Relaxed structures: Cd(0001) on NaTaO3(010) (orthorhombic perovskite structure)

The metal film is strained to fit the substrate, and the learned potential PET-MAD placed it. DFT then relaxed the substrate's upper half and the film's two nearest planes, with the rest of the film rigid.

The interface (60 Cd, 32 Na, 96 O and 32 Ta atoms), relaxed in r2SCAN+rVV10:
220
Lattice="10.8696 0 0 0 11.0076 0 0 0 37.613" pbc="T T F"
Na 3.951 3.98 5.5
Na 9.386 3.98 5.5
Na 3.951 9.484 5.5
Na 9.386 9.484 5.5
O 0.294 2.871 5.948
O 5.729 2.871 5.948
O 2.192 5.152 5.887
O 7.626 5.152 5.887
O 0.294 8.375 5.948
O 5.729 8.375 5.948
O 2.192 10.656 5.887
O 7.626 10.656 5.887
Na 3.817 1.205 6.636
Na 9.251 1.205 6.636
Na 3.817 6.709 6.636
Na 9.251 6.709 6.636
Ta 1.242 4.029 6.962
Ta 6.677 4.029 6.962
Ta 1.242 9.533 6.962
Ta 6.677 9.533 6.962
O 2.85 2.97 7.484
O 8.285 2.97 7.484
O 5.234 5.275 7.498
O 10.668 5.275 7.498
O 2.85 8.474 7.484
O 8.285 8.474 7.484
O 5.234 10.779 7.498
O 10.668 10.779 7.498
O 1.143 3.884 9.1
O 6.578 3.884 9.1
O 1.143 9.388 9.1
O 6.578 9.388 9.1
O 1.625 1.133 9.268
O 7.06 1.133 9.268
O 1.625 6.637 9.268
O 7.06 6.637 9.268
Ta 0.058 0.085 9.435
Ta 5.493 0.085 9.435
Ta 0.058 5.589 9.435
Ta 5.493 5.589 9.435
Ta 2.795 2.81 9.454
Ta 8.23 2.81 9.454
Ta 2.795 8.314 9.454
Ta 8.23 8.314 9.454
O 4.304 1.579 9.598
O 9.738 1.579 9.598
O 4.304 7.083 9.598
O 9.738 7.083 9.598
O 3.91 4.309 9.819
O 9.345 4.309 9.819
O 3.91 9.813 9.819
O 9.345 9.813 9.819
Na 2.743 0.162 11.366
Na 8.178 0.162 11.366
O 2.32 2.685 11.369
O 7.754 2.685 11.369
Na 5.417 2.945 11.358
Na 10.852 2.945 11.358
O 0.402 5.394 11.372
O 5.837 5.394 11.372
Na 2.743 5.666 11.366
Na 8.178 5.666 11.366
O 2.32 8.188 11.369
O 7.754 8.188 11.369
Na 5.417 8.448 11.358
Na 10.852 8.448 11.358
O 0.402 10.897 11.372
O 5.837 10.897 11.372
O 4.294 1.59 13.015
O 9.729 1.59 13.015
O 3.858 4.342 13.015
O 9.293 4.342 13.015
O 4.294 7.094 13.015
O 9.729 7.094 13.015
O 3.858 9.846 13.015
O 9.293 9.846 13.015
Ta 0 0 13.304
Ta 5.435 0 13.304
Ta 2.717 2.752 13.304
Ta 8.152 2.752 13.304
Ta 0 5.504 13.304
Ta 5.435 5.504 13.304
Ta 2.717 8.256 13.304
Ta 8.152 8.256 13.304
O 1.58 1.159 13.619
O 7.013 1.164 13.618
O 1.138 3.91 13.576
O 6.569 3.915 13.596
O 1.576 6.665 13.615
O 7.012 6.664 13.632
O 1.137 9.412 13.579
O 6.578 9.413 13.582
O 5.046 0.05 15.24
O 10.476 0.07 15.248
Na 0.026 2.597 15.235
Na 5.458 2.554 15.226
O 3.107 2.866 15.243
O 8.562 2.879 15.237
Na 8.168 5.305 15.239
O 4.989 5.589 15.231
Na 0.04 8.084 15.236
Na 5.452 8.123 15.247
O 3.108 8.364 15.248
O 8.558 8.381 15.244
Na 8.138 10.813 15.247
Na 2.664 5.31 15.25
O 10.492 5.555 15.253
Na 2.705 10.813 15.27
O 1.2 3.936 16.8
O 6.627 3.934 16.769
O 1.176 9.455 16.778
O 6.599 9.435 16.852
O 7.035 1.163 16.954
O 1.585 6.675 17.04
O 7 6.688 16.96
O 1.595 1.167 17.104
Ta 5.52 5.42 17.092
Ta 2.778 2.677 17.185
Ta 8.214 2.654 17.175
Ta 0.075 5.432 17.187
Ta 2.761 8.18 17.194
Ta 8.223 8.16 17.169
Ta 0.068 10.944 17.173
Ta 5.518 10.97 17.171
O 4.356 1.647 17.306
O 9.781 1.619 17.33
O 9.771 7.096 17.363
O 4.351 7.156 17.396
O 9.306 4.349 17.539
O 3.869 4.396 17.5
O 3.834 9.921 17.498
O 9.275 9.861 17.518
O 7.977 2.924 19.126
O 2.607 3.005 19.14
O 0.187 5.191 19.145
O 5.612 5.34 19.078
O 7.902 8.447 19.11
O 2.447 8.576 19.092
O 0.068 10.779 19.136
O 5.508 10.894 19.141
Na 5.816 7.529 19.222
Ta 4.007 4.304 19.634
Ta 3.824 9.915 19.629
Ta 9.53 4.024 19.684
Ta 9.363 9.69 19.663
Na 1.26 1.44 19.951
Na 1.152 7.009 20.077
Na 6.602 1.555 20.323
O 10.517 2.827 20.632
O 3.052 5.508 20.568
O 2.86 0.039 20.651
O 10.321 8.534 20.66
O 4.686 8.749 20.707
O 8.418 10.78 20.785
O 4.96 3.31 20.855
Na 6.691 4.79 21.035
O 8.829 5.08 20.964
Na 1.353 4.186 21.083
Na 6.657 9.499 21.114
Na 1.176 9.756 21.251
Cd 10.398 2.207 23.246
Cd 4.545 3.403 23.254
Cd 9.538 5.128 23.33
Cd 8.331 10.998 23.309
Cd 3.767 6.354 23.368
Cd 2.433 1.283 23.67
Cd 8.933 8.035 23.703
Cd 5.365 0.57 23.837
Cd 0.919 7.198 23.844
Cd 7.513 2.829 23.863
Cd 3.148 9.308 23.874
Cd 6.621 5.732 24.023
Cd 6.04 8.666 24.022
Cd 1.653 4.228 24.06
Cd 0.216 10.277 24.087
Cd 5.765 2.361 26.424
Cd 3.599 0.149 26.477
Cd 8.685 1.603 26.478
Cd 2.886 3.06 26.547
Cd 10.802 3.799 26.495
Cd 7.954 4.538 26.48
Cd 2.15 6.008 26.505
Cd 10.113 6.729 26.474
Cd 4.317 8.177 26.544
Cd 9.37 9.692 26.514
Cd 0.71 0.924 26.556
Cd 5.006 5.248 26.55
Cd 7.243 7.48 26.561
Cd 1.427 8.932 26.561
Cd 6.515 10.446 26.554
Cd 5.293 0.591 29.189
Cd 2.394 1.325 29.189
Cd 10.365 2.059 29.189
Cd 7.467 2.792 29.189
Cd 4.568 3.526 29.189
Cd 1.67 4.26 29.189
Cd 9.641 4.994 29.189
Cd 6.742 5.728 29.189
Cd 3.844 6.462 29.189
Cd 0.945 7.195 29.189
Cd 8.916 7.929 29.189
Cd 6.018 8.663 29.189
Cd 3.119 9.397 29.189
Cd 0.221 10.131 29.189
Cd 8.191 10.865 29.189
Cd 3.602 0.102 31.975
Cd 0.704 0.836 31.975
Cd 8.675 1.569 31.975
Cd 5.776 2.303 31.975
Cd 2.878 3.037 31.975
Cd 10.848 3.771 31.975
Cd 7.95 4.505 31.975
Cd 5.051 5.239 31.975
Cd 2.153 5.972 31.975
Cd 10.124 6.706 31.975
Cd 7.225 7.44 31.975
Cd 4.327 8.174 31.975
Cd 1.428 8.908 31.975
Cd 9.399 9.642 31.975
Cd 6.501 10.375 31.975

The substrate's slab alone (32 Na, 96 O and 32 Ta atoms), relaxed in r2SCAN+rVV10:
160
Lattice="10.8696 0 0 0 11.0076 0 0 0 37.613" pbc="T T F"
Na 3.951 3.98 5.5
Na 9.386 3.98 5.5
Na 3.951 9.484 5.5
Na 9.386 9.484 5.5
O 0.294 2.871 5.948
O 5.729 2.871 5.948
O 2.192 5.152 5.887
O 7.626 5.152 5.887
O 0.294 8.375 5.948
O 5.729 8.375 5.948
O 2.192 10.656 5.887
O 7.626 10.656 5.887
Na 3.817 1.205 6.636
Na 9.251 1.205 6.636
Na 3.817 6.709 6.636
Na 9.251 6.709 6.636
Ta 1.242 4.029 6.962
Ta 6.677 4.029 6.962
Ta 1.242 9.533 6.962
Ta 6.677 9.533 6.962
O 2.85 2.97 7.484
O 8.285 2.97 7.484
O 5.234 5.275 7.498
O 10.668 5.275 7.498
O 2.85 8.474 7.484
O 8.285 8.474 7.484
O 5.234 10.779 7.498
O 10.668 10.779 7.498
O 1.143 3.884 9.1
O 6.578 3.884 9.1
O 1.143 9.388 9.1
O 6.578 9.388 9.1
O 1.625 1.133 9.268
O 7.06 1.133 9.268
O 1.625 6.637 9.268
O 7.06 6.637 9.268
Ta 0.058 0.085 9.435
Ta 5.493 0.085 9.435
Ta 0.058 5.589 9.435
Ta 5.493 5.589 9.435
Ta 2.795 2.81 9.454
Ta 8.23 2.81 9.454
Ta 2.795 8.314 9.454
Ta 8.23 8.314 9.454
O 4.304 1.579 9.598
O 9.738 1.579 9.598
O 4.304 7.083 9.598
O 9.738 7.083 9.598
O 3.91 4.309 9.819
O 9.345 4.309 9.819
O 3.91 9.813 9.819
O 9.345 9.813 9.819
Na 2.743 0.162 11.366
Na 8.178 0.162 11.366
O 2.32 2.685 11.369
O 7.754 2.685 11.369
Na 5.417 2.945 11.358
Na 10.852 2.945 11.358
O 0.402 5.394 11.372
O 5.837 5.394 11.372
Na 2.743 5.666 11.366
Na 8.178 5.666 11.366
O 2.32 8.188 11.369
O 7.754 8.188 11.369
Na 5.417 8.448 11.358
Na 10.852 8.448 11.358
O 0.402 10.897 11.372
O 5.837 10.897 11.372
O 4.294 1.59 13.015
O 9.729 1.59 13.015
O 3.858 4.342 13.015
O 9.293 4.342 13.015
O 4.294 7.094 13.015
O 9.729 7.094 13.015
O 3.858 9.846 13.015
O 9.293 9.846 13.015
Ta 0 0 13.304
Ta 5.435 0 13.304
Ta 2.717 2.752 13.304
Ta 8.152 2.752 13.304
Ta 0 5.504 13.304
Ta 5.435 5.504 13.304
Ta 2.717 8.256 13.304
Ta 8.152 8.256 13.304
O 1.581 1.156 13.615
O 7.012 1.16 13.615
O 1.135 3.905 13.567
O 6.566 3.91 13.586
O 1.582 6.662 13.608
O 7.015 6.661 13.624
O 1.135 9.408 13.572
O 6.575 9.409 13.574
O 5.046 0.032 15.238
O 10.477 0.055 15.239
Na 0.024 2.598 15.233
Na 5.456 2.56 15.225
O 3.104 2.871 15.231
O 8.559 2.883 15.223
Na 8.17 5.304 15.243
O 4.997 5.588 15.229
O 10.499 5.561 15.243
Na 0.036 8.086 15.235
Na 5.455 8.118 15.246
O 3.106 8.371 15.245
O 8.548 8.387 15.24
Na 8.138 10.812 15.247
Na 2.67 5.314 15.254
Na 2.702 10.818 15.27
O 1.201 3.939 16.795
O 6.623 3.931 16.776
O 1.177 9.45 16.784
O 7.033 1.155 16.942
O 6.586 9.423 16.879
O 7.007 6.68 16.952
O 1.59 1.165 17.094
Ta 5.519 5.419 17.101
O 1.591 6.678 17.054
Ta 2.776 2.677 17.176
Ta 8.214 2.651 17.166
Ta 0.074 5.43 17.186
Ta 2.765 8.186 17.188
Ta 8.224 8.153 17.167
Ta 0.061 10.941 17.168
Ta 5.511 10.97 17.167
O 4.355 1.645 17.278
O 9.784 1.612 17.303
O 9.782 7.105 17.342
O 4.356 7.166 17.369
O 3.871 4.389 17.493
O 9.302 4.352 17.512
O 3.823 9.93 17.514
O 9.266 9.861 17.512
O 7.98 2.902 19.09
O 2.607 2.983 19.119
O 0.16 5.228 19.135
O 5.577 5.393 19.083
O 7.925 8.409 19.115
O 2.486 8.562 19.109
O 0.065 10.775 19.125
O 5.478 10.919 19.141
Na 5.796 7.599 19.172
Ta 4.001 4.285 19.637
Ta 9.496 4.051 19.679
Ta 9.357 9.683 19.658
Ta 3.813 9.933 19.651
Na 1.216 1.47 19.856
Na 1.131 7.035 19.982
Na 6.591 1.574 20.179
O 10.525 2.881 20.608
O 3.001 5.438 20.607
O 2.809 0.041 20.659
O 10.346 8.589 20.725
O 8.382 10.789 20.705
O 5.004 3.271 20.766
O 4.728 8.818 20.759
O 8.718 5.087 20.908
Na 6.628 4.777 21.045
Na 1.306 4.186 21.113
Na 6.692 9.54 21.219
Na 1.118 9.861 21.314

The substrate's slab alone (32 Na, 96 O and 32 Ta atoms), relaxed in r2SCAN+rVV10:
160
Lattice="10.8696 0 0 0 11.0076 0 0 0 37.613" pbc="T T F"
Na 3.951 3.98 5.5
Na 9.386 3.98 5.5
Na 3.951 9.484 5.5
Na 9.386 9.484 5.5
O 0.294 2.871 5.948
O 5.729 2.871 5.948
O 2.192 5.152 5.887
O 7.626 5.152 5.887
O 0.294 8.375 5.948
O 5.729 8.375 5.948
O 2.192 10.656 5.887
O 7.626 10.656 5.887
Na 3.817 1.205 6.636
Na 9.251 1.205 6.636
Na 3.817 6.709 6.636
Na 9.251 6.709 6.636
Ta 1.242 4.029 6.962
Ta 6.677 4.029 6.962
Ta 1.242 9.533 6.962
Ta 6.677 9.533 6.962
O 2.85 2.97 7.484
O 8.285 2.97 7.484
O 5.234 5.275 7.498
O 10.668 5.275 7.498
O 2.85 8.474 7.484
O 8.285 8.474 7.484
O 5.234 10.779 7.498
O 10.668 10.779 7.498
O 1.143 3.884 9.1
O 6.578 3.884 9.1
O 1.143 9.388 9.1
O 6.578 9.388 9.1
O 1.625 1.133 9.268
O 7.06 1.133 9.268
O 1.625 6.637 9.268
O 7.06 6.637 9.268
Ta 0.058 0.085 9.435
Ta 5.493 0.085 9.435
Ta 0.058 5.589 9.435
Ta 5.493 5.589 9.435
Ta 2.795 2.81 9.454
Ta 8.23 2.81 9.454
Ta 2.795 8.314 9.454
Ta 8.23 8.314 9.454
O 4.304 1.579 9.598
O 9.738 1.579 9.598
O 4.304 7.083 9.598
O 9.738 7.083 9.598
O 3.91 4.309 9.819
O 9.345 4.309 9.819
O 3.91 9.813 9.819
O 9.345 9.813 9.819
Na 2.743 0.162 11.366
Na 8.178 0.162 11.366
O 2.32 2.685 11.369
O 7.754 2.685 11.369
Na 5.417 2.945 11.358
Na 10.852 2.945 11.358
O 0.402 5.394 11.372
O 5.837 5.394 11.372
Na 2.743 5.666 11.366
Na 8.178 5.666 11.366
O 2.32 8.188 11.369
O 7.754 8.188 11.369
Na 5.417 8.448 11.358
Na 10.852 8.448 11.358
O 0.402 10.897 11.372
O 5.837 10.897 11.372
O 4.294 1.59 13.015
O 9.729 1.59 13.015
O 3.858 4.342 13.015
O 9.293 4.342 13.015
O 4.294 7.094 13.015
O 9.729 7.094 13.015
O 3.858 9.846 13.015
O 9.293 9.846 13.015
Ta 0 0 13.304
Ta 5.435 0 13.304
Ta 2.717 2.752 13.304
Ta 8.152 2.752 13.304
Ta 0 5.504 13.304
Ta 5.435 5.504 13.304
Ta 2.717 8.256 13.304
Ta 8.152 8.256 13.304
O 1.58 1.159 13.619
O 7.015 1.159 13.619
O 1.136 3.907 13.576
O 6.571 3.907 13.576
O 1.58 6.663 13.619
O 7.015 6.663 13.619
O 1.136 9.411 13.576
O 6.571 9.411 13.576
O 5.035 0.06 15.239
O 10.47 0.06 15.239
Na 0.026 2.593 15.24
Na 5.461 2.593 15.24
O 3.117 2.874 15.237
O 8.552 2.874 15.237
O 5.035 5.564 15.239
O 10.47 5.564 15.239
Na 0.026 8.096 15.24
Na 5.461 8.096 15.24
O 3.117 8.377 15.237
O 8.552 8.377 15.237
Na 2.701 5.311 15.255
Na 8.136 5.311 15.255
Na 2.701 10.815 15.255
Na 8.136 10.815 15.255
O 1.189 3.949 16.793
O 6.624 3.949 16.793
O 1.189 9.452 16.793
O 6.624 9.452 16.793
O 1.583 1.176 17.009
O 7.018 1.176 17.009
O 1.583 6.68 17.009
O 7.018 6.68 17.009
Ta 2.775 2.669 17.174
Ta 8.209 2.669 17.174
Ta 0.076 5.447 17.156
Ta 5.511 5.447 17.156
Ta 2.775 8.173 17.174
Ta 8.209 8.173 17.174
Ta 0.076 10.951 17.156
Ta 5.511 10.951 17.156
O 4.341 1.622 17.334
O 9.776 1.622 17.334
O 4.341 7.126 17.334
O 9.776 7.126 17.334
O 3.856 4.377 17.511
O 9.291 4.377 17.511
O 3.856 9.881 17.511
O 9.291 9.881 17.511
O 2.517 2.98 19.11
O 7.951 2.98 19.11
O 0.124 5.295 19.126
O 5.559 5.295 19.126
O 2.517 8.484 19.11
O 7.951 8.484 19.11
O 0.124 10.799 19.126
O 5.559 10.799 19.126
Ta 3.952 4.235 19.648
Ta 9.387 4.235 19.648
Ta 3.952 9.739 19.648
Ta 9.387 9.739 19.648
Na 1.088 1.558 19.97
Na 6.523 1.558 19.97
Na 1.088 7.062 19.97
Na 6.523 7.062 19.97
O 4.904 3.117 20.726
O 10.339 3.117 20.726
O 3 5.391 20.659
O 8.434 5.391 20.659
O 4.904 8.62 20.726
O 10.339 8.62 20.726
O 3 10.895 20.659
O 8.434 10.895 20.659
Na 1.223 4.291 21.133
Na 6.658 4.291 21.133
Na 1.223 9.794 21.133
Na 6.658 9.794 21.133

The strained film alone (60 Cd atoms), relaxed in r2SCAN+rVV10:
60
Lattice="10.8696 0 0 0 11.0076 0 0 0 37.613" pbc="T T F"
Cd 5.19 0.478 23.588
Cd 2.291 1.212 23.588
Cd 10.262 1.945 23.588
Cd 7.364 2.679 23.588
Cd 4.465 3.413 23.588
Cd 1.566 4.147 23.588
Cd 9.537 4.881 23.588
Cd 6.639 5.615 23.588
Cd 3.74 6.348 23.588
Cd 0.842 7.082 23.588
Cd 8.813 7.816 23.588
Cd 5.914 8.55 23.588
Cd 3.016 9.284 23.588
Cd 0.117 10.018 23.588
Cd 8.088 10.751 23.588
Cd 3.5 0.043 26.292
Cd 0.602 0.777 26.292
Cd 8.572 1.511 26.292
Cd 5.674 2.245 26.292
Cd 2.776 2.979 26.292
Cd 10.746 3.713 26.292
Cd 7.848 4.446 26.292
Cd 4.949 5.18 26.292
Cd 2.051 5.914 26.292
Cd 10.022 6.648 26.292
Cd 7.123 7.382 26.292
Cd 4.225 8.116 26.292
Cd 1.326 8.849 26.292
Cd 9.297 9.583 26.292
Cd 6.399 10.317 26.292
Cd 5.19 0.494 28.948
Cd 2.292 1.228 28.948
Cd 10.263 1.962 28.948
Cd 7.364 2.696 28.948
Cd 4.465 3.43 28.948
Cd 1.567 4.164 28.948
Cd 9.538 4.897 28.948
Cd 6.639 5.631 28.948
Cd 3.741 6.365 28.948
Cd 0.842 7.099 28.948
Cd 8.813 7.833 28.948
Cd 5.915 8.567 28.948
Cd 3.016 9.3 28.948
Cd 0.118 10.034 28.948
Cd 8.089 10.768 28.948
Cd 3.499 0.005 31.733
Cd 0.601 0.739 31.733
Cd 8.572 1.473 31.733
Cd 5.673 2.207 31.733
Cd 2.775 2.941 31.733
Cd 10.746 3.674 31.733
Cd 7.847 4.408 31.733
Cd 4.949 5.142 31.733
Cd 2.05 5.876 31.733
Cd 10.021 6.61 31.733
Cd 7.122 7.344 31.733
Cd 4.224 8.077 31.733
Cd 1.325 8.811 31.733
Cd 9.296 9.545 31.733
Cd 6.398 10.279 31.733
